Relaxed structures from a DFT study of XeF2 adsorbed on bare Cu(111)

They can include metastable forms and reference structures, such as a clean host or a free molecule. Learned potentials proposed many of the starting structures, and made any amorphous part.

A slab (Cu64F2Xe), relaxed in r2SCAN+rVV10 with the first 32 atoms held:
67
Lattice="10.07 0 0 -5.035 8.7209 0 0 0 27" pbc="T T F"
Cu 0 1.454 5
Cu 2.518 1.454 5
Cu 5.035 1.454 5
Cu 7.553 1.454 5
Cu -1.259 3.634 5
Cu 1.259 3.634 5
Cu 3.776 3.634 5
Cu 6.294 3.634 5
Cu -2.518 5.814 5
Cu 0 5.814 5
Cu 2.518 5.814 5
Cu 5.035 5.814 5
Cu -3.776 7.994 5
Cu -1.259 7.994 5
Cu 1.259 7.994 5
Cu 3.776 7.994 5
Cu 1.259 0.727 7.056
Cu 3.776 0.727 7.056
Cu 6.294 0.727 7.056
Cu 8.811 0.727 7.056
Cu 0 2.907 7.056
Cu 2.518 2.907 7.056
Cu 5.035 2.907 7.056
Cu 7.553 2.907 7.056
Cu -1.259 5.087 7.056
Cu 1.259 5.087 7.056
Cu 3.776 5.087 7.056
Cu 6.294 5.087 7.056
Cu -2.518 7.267 7.056
Cu 0 7.267 7.056
Cu 2.518 7.267 7.056
Cu 5.035 7.267 7.056
Cu 2.488 0.014 9.078
Cu 5.023 0.007 9.108
Cu 7.516 0.006 9.098
Cu 10.039 0.015 9.072
Cu 1.23 2.199 9.086
Cu 3.747 2.195 9.087
Cu 6.269 2.197 9.087
Cu 8.782 2.215 9.108
Cu -0.029 4.385 9.129
Cu 2.486 4.388 9.111
Cu 5.011 4.378 9.084
Cu 7.531 4.38 9.111
Cu -1.276 6.545 9.12
Cu 1.219 6.553 9.13
Cu 3.736 6.554 9.097
Cu 6.283 6.55 9.107
Cu -0.031 1.454 11.107
Cu 2.488 1.466 11.113
Cu 4.995 1.485 11.122
Cu 7.512 1.47 11.107
Cu 1.252 3.606 11.114
Cu 3.759 3.643 11.114
Cu 6.232 3.636 11.098
Cu 4.998 5.833 11.111
Cu -3.822 8.03 11.115
Cu 3.769 8.033 11.096
Cu -1.318 8.058 11.086
Cu -1.304 3.583 11.16
Cu -0.018 5.847 11.169
Cu 2.535 5.813 11.158
Cu -2.614 5.872 11.165
Cu 1.23 8.071 11.173
F -1.374 5.054 12.569
F 1.338 6.618 12.613
Xe 1.3 3.534 14.209

A slab (Cu64F2Xe), relaxed in r2SCAN+rVV10 with the first 32 atoms held:
67
Lattice="10.07 0 0 -5.035 8.7209 0 0 0 27" pbc="T T F"
Cu 0 1.454 5
Cu 2.518 1.454 5
Cu 5.035 1.454 5
Cu 7.553 1.454 5
Cu -1.259 3.634 5
Cu 1.259 3.634 5
Cu 3.776 3.634 5
Cu 6.294 3.634 5
Cu -2.518 5.814 5
Cu 0 5.814 5
Cu 2.518 5.814 5
Cu 5.035 5.814 5
Cu -3.776 7.994 5
Cu -1.259 7.994 5
Cu 1.259 7.994 5
Cu 3.776 7.994 5
Cu 1.259 0.727 7.056
Cu 3.776 0.727 7.056
Cu 6.294 0.727 7.056
Cu 8.811 0.727 7.056
Cu 0 2.907 7.056
Cu 2.518 2.907 7.056
Cu 5.035 2.907 7.056
Cu 7.553 2.907 7.056
Cu -1.259 5.087 7.056
Cu 1.259 5.087 7.056
Cu 3.776 5.087 7.056
Cu 6.294 5.087 7.056
Cu -2.518 7.267 7.056
Cu 0 7.267 7.056
Cu 2.518 7.267 7.056
Cu 5.035 7.267 7.056
Cu 2.485 0.009 9.111
Cu 5.01 0.017 9.11
Cu 7.518 0.021 9.096
Cu 10.057 0.012 9.098
Cu 1.233 2.202 9.08
Cu 3.763 2.187 9.105
Cu 6.267 2.187 9.098
Cu 8.768 2.189 9.105
Cu -0.021 4.373 9.08
Cu 2.485 4.372 9.081
Cu 5.006 4.386 9.102
Cu 7.527 4.388 9.103
Cu 3.759 6.547 9.1
Cu -1.296 6.555 9.113
Cu 1.229 6.575 9.105
Cu 6.265 6.556 9.116
Cu -0.02 1.487 11.11
Cu 2.469 1.493 11.111
Cu -1.272 3.66 11.112
Cu 1.224 3.654 11.123
Cu 3.72 3.655 11.113
Cu 6.26 3.653 11.077
Cu -0.027 5.81 11.111
Cu 2.477 5.815 11.111
Cu -1.294 8.012 11.115
Cu 3.745 8.012 11.069
Cu 4.951 1.51 11.152
Cu 7.579 1.512 11.154
Cu -2.523 5.806 11.16
Cu 4.957 5.8 11.168
Cu 1.229 7.947 11.151
Cu -3.813 8.059 11.162
F 6.3 0.734 12.546
F 6.222 6.571 12.597
Xe -1.296 8.048 14.246

A slab (Cu64F2Xe), relaxed in r2SCAN+rVV10 with the first 32 atoms held:
67
Lattice="10.07 0 0 -5.035 8.7209 0 0 0 27" pbc="T T F"
Cu 0 1.454 5
Cu 2.518 1.454 5
Cu 5.035 1.454 5
Cu 7.553 1.454 5
Cu -1.259 3.634 5
Cu 1.259 3.634 5
Cu 3.776 3.634 5
Cu 6.294 3.634 5
Cu -2.518 5.814 5
Cu 0 5.814 5
Cu 2.518 5.814 5
Cu 5.035 5.814 5
Cu -3.776 7.994 5
Cu -1.259 7.994 5
Cu 1.259 7.994 5
Cu 3.776 7.994 5
Cu 1.259 0.727 7.056
Cu 3.776 0.727 7.056
Cu 6.294 0.727 7.056
Cu 8.811 0.727 7.056
Cu 0 2.907 7.056
Cu 2.518 2.907 7.056
Cu 5.035 2.907 7.056
Cu 7.553 2.907 7.056
Cu -1.259 5.087 7.056
Cu 1.259 5.087 7.056
Cu 3.776 5.087 7.056
Cu 6.294 5.087 7.056
Cu -2.518 7.267 7.056
Cu 0 7.267 7.056
Cu 2.518 7.267 7.056
Cu 5.035 7.267 7.056
Cu 2.475 0.014 9.099
Cu 5.023 0.009 9.1
Cu 7.53 0.009 9.1
Cu 10.038 0.004 9.127
Cu 1.234 2.196 9.079
Cu 3.747 2.194 9.077
Cu 6.264 2.193 9.077
Cu 8.787 2.195 9.081
Cu -0.024 4.378 9.095
Cu 2.487 4.391 9.114
Cu 5.005 4.386 9.104
Cu 7.522 4.389 9.106
Cu -1.295 6.554 9.105
Cu 1.239 6.56 9.111
Cu 3.756 6.555 9.125
Cu 6.264 6.561 9.107
Cu -0.028 1.501 11.113
Cu 2.487 1.487 11.116
Cu 4.993 1.483 11.116
Cu 7.521 1.506 11.094
Cu -1.29 3.641 11.116
Cu 1.22 3.634 11.117
Cu 3.742 3.623 11.114
Cu 6.258 3.615 11.102
Cu -2.527 5.808 11.147
Cu -0.049 5.813 11.115
Cu 4.999 5.775 11.141
Cu -1.283 8.04 11.089
Cu 1.182 8.05 11.146
Cu 3.772 8.072 11.141
Cu 2.476 5.761 11.159
Cu -3.783 8.063 11.167
F 2.53 7.262 12.548
F 6.216 6.575 12.591
Xe -0.374 6.109 14.249

A slab (Cu64F2Xe), relaxed in rev-vdW-DF2 with the first 32 atoms held:
67
Lattice="10.204 0 0 -5.102 8.8369 0 0 0 27.3591" pbc="T T F"
Cu 0 1.473 5.066
Cu 2.551 1.473 5.066
Cu 5.102 1.473 5.066
Cu 7.653 1.473 5.066
Cu -1.276 3.682 5.066
Cu 1.276 3.682 5.066
Cu 3.826 3.682 5.066
Cu 6.378 3.682 5.066
Cu -2.551 5.891 5.066
Cu 0 5.891 5.066
Cu 2.551 5.891 5.066
Cu 5.102 5.891 5.066
Cu -3.826 8.1 5.066
Cu -1.276 8.1 5.066
Cu 1.276 8.1 5.066
Cu 3.826 8.1 5.066
Cu 1.276 0.737 7.15
Cu 3.826 0.737 7.15
Cu 6.378 0.737 7.15
Cu 8.928 0.737 7.15
Cu 0 2.946 7.15
Cu 2.551 2.946 7.15
Cu 5.102 2.946 7.15
Cu 7.653 2.946 7.15
Cu -1.276 5.155 7.15
Cu 1.276 5.155 7.15
Cu 3.826 5.155 7.15
Cu 6.378 5.155 7.15
Cu -2.551 7.364 7.15
Cu 0 7.364 7.15
Cu 2.552 7.364 7.15
Cu 5.102 7.364 7.15
Cu 2.541 0.002 9.223
Cu 5.08 0.003 9.232
Cu 7.615 0.004 9.229
Cu 10.179 0.037 9.221
Cu 1.244 2.225 9.217
Cu 3.805 2.222 9.196
Cu 6.358 2.224 9.201
Cu 8.917 2.225 9.222
Cu -0.025 4.438 9.249
Cu 2.513 4.425 9.228
Cu 5.08 4.437 9.201
Cu 7.646 4.42 9.229
Cu -1.293 6.642 9.221
Cu 1.252 6.642 9.23
Cu 3.806 6.64 9.199
Cu 6.352 6.643 9.192
Cu 2.547 1.487 11.236
Cu 5.078 1.52 11.246
Cu 7.606 1.488 11.239
Cu -2.621 5.904 11.24
Cu -0.03 1.427 11.306
Cu -1.374 3.716 11.307
Cu 1.319 3.72 11.293
Cu 3.824 3.693 11.257
Cu 6.331 3.701 11.271
Cu -0.035 5.875 11.266
Cu 2.57 5.906 11.255
Cu 5.079 5.908 11.264
Cu -3.865 8.105 11.26
Cu -1.362 8.146 11.304
Cu 3.81 8.104 11.255
Cu 1.299 8.152 11.308
F 0.009 2.974 12.722
F -0.022 7.348 12.727
Xe 2.454 5.532 14.533

A slab (Cu64F2Xe), relaxed in vdW-DF2 with the first 32 atoms held:
67
Lattice="10.6168 0 0 -5.3084 9.1944 0 0 0 28.4661" pbc="T T F"
Cu 0 1.533 5.271
Cu 2.655 1.533 5.271
Cu 5.308 1.533 5.271
Cu 7.963 1.533 5.271
Cu -1.327 3.831 5.271
Cu 1.327 3.831 5.271
Cu 3.981 3.831 5.271
Cu 6.636 3.831 5.271
Cu -2.655 6.13 5.271
Cu 0 6.13 5.271
Cu 2.655 6.13 5.271
Cu 5.308 6.13 5.271
Cu -3.981 8.428 5.271
Cu -1.327 8.428 5.271
Cu 1.327 8.428 5.271
Cu 3.981 8.428 5.271
Cu 1.327 0.766 7.439
Cu 3.981 0.766 7.439
Cu 6.636 0.766 7.439
Cu 9.289 0.766 7.439
Cu 0 3.065 7.439
Cu 2.655 3.065 7.439
Cu 5.308 3.065 7.439
Cu 7.963 3.065 7.439
Cu -1.327 5.363 7.439
Cu 1.327 5.363 7.439
Cu 3.981 5.363 7.439
Cu 6.636 5.363 7.439
Cu -2.655 7.662 7.439
Cu 0 7.662 7.439
Cu 2.655 7.662 7.439
Cu 5.308 7.662 7.439
Cu -0.014 0.038 9.589
Cu -1.323 2.31 9.602
Cu 1.301 2.31 9.596
Cu 3.972 2.305 9.561
Cu 6.626 2.307 9.567
Cu -2.647 4.587 9.6
Cu -0.014 4.606 9.633
Cu 2.623 4.591 9.595
Cu 5.299 4.612 9.564
Cu -1.333 6.905 9.6
Cu 1.31 6.907 9.608
Cu 3.977 6.904 9.556
Cu 6.619 6.904 9.554
Cu -2.651 9.186 9.593
Cu -0.012 9.185 9.618
Cu 2.623 9.188 9.603
Cu 2.675 1.542 11.688
Cu 7.921 1.545 11.692
Cu 5.298 1.582 11.703
Cu 4.006 3.836 11.724
Cu 6.586 3.845 11.736
Cu -2.734 6.135 11.694
Cu -0.026 6.064 11.711
Cu 2.711 6.136 11.689
Cu 5.297 6.136 11.733
Cu -4.012 8.413 11.721
Cu 3.986 8.407 11.716
Cu -0.021 1.419 11.776
Cu -1.474 3.879 11.786
Cu 1.449 3.888 11.768
Cu -1.449 8.488 11.781
Cu 1.413 8.498 11.784
F 0.021 3.071 13.112
F -0.003 7.634 13.129
Xe 2.193 5.675 15.374
